Relaxed crystal structures

HgBO2 (C2/c), relaxed in r2SCAN+rVV10:
{"group": "C2/c", "cell": {"a": 9.176, "b": 12.444, "c": 4.344, "beta": 108.35}, "sites": [["Hg", "8f", 0.1128, 0.174, 0.1399], ["B", "8f", 0.321, 0.0517, 0.8164], ["O", "8f", 0.275, 0.1489, 0.8829], ["O", "8f", 0.341, -0.0378, 0.0138]]}

HgBO2 (C2/c), relaxed in r2SCAN:
{"group": "C2/c", "cell": {"a": 9.348, "b": 12.587, "c": 4.363, "beta": 107.09}, "sites": [["Hg", "8f", 0.1128, 0.1767, 0.1428], ["B", "8f", 0.3152, 0.0512, 0.8181], ["O", "8f", 0.2719, 0.1483, 0.8845], ["O", "8f", 0.3343, -0.0365, 0.0162]]}

HgBO2 (P-1), relaxed in r2SCAN+rVV10:
{"group": "P-1", "cell": {"a": 10.672, "b": 8.077, "c": 3.376, "alpha": 74.73, "beta": 86.35, "gamma": 54.14}, "sites": [["Hg", "2i", 0.2178, 0.3239, 0.1261], ["Hg", "2i", 0.5515, -0.3304, 0.0836], ["B", "2i", 0.0315, 0.1791, -0.3795], ["B", "2i", 0.2137, -0.1822, 0.1163], ["O", "2i", 0.1755, 0.0002, -0.1802], ["O", "2i", -0.1058, 0.2084, -0.2935], ["O", "2i", 0.0247, 0.3306, 0.3143], ["O", "2i", 0.3647, -0.3455, 0.243]]}
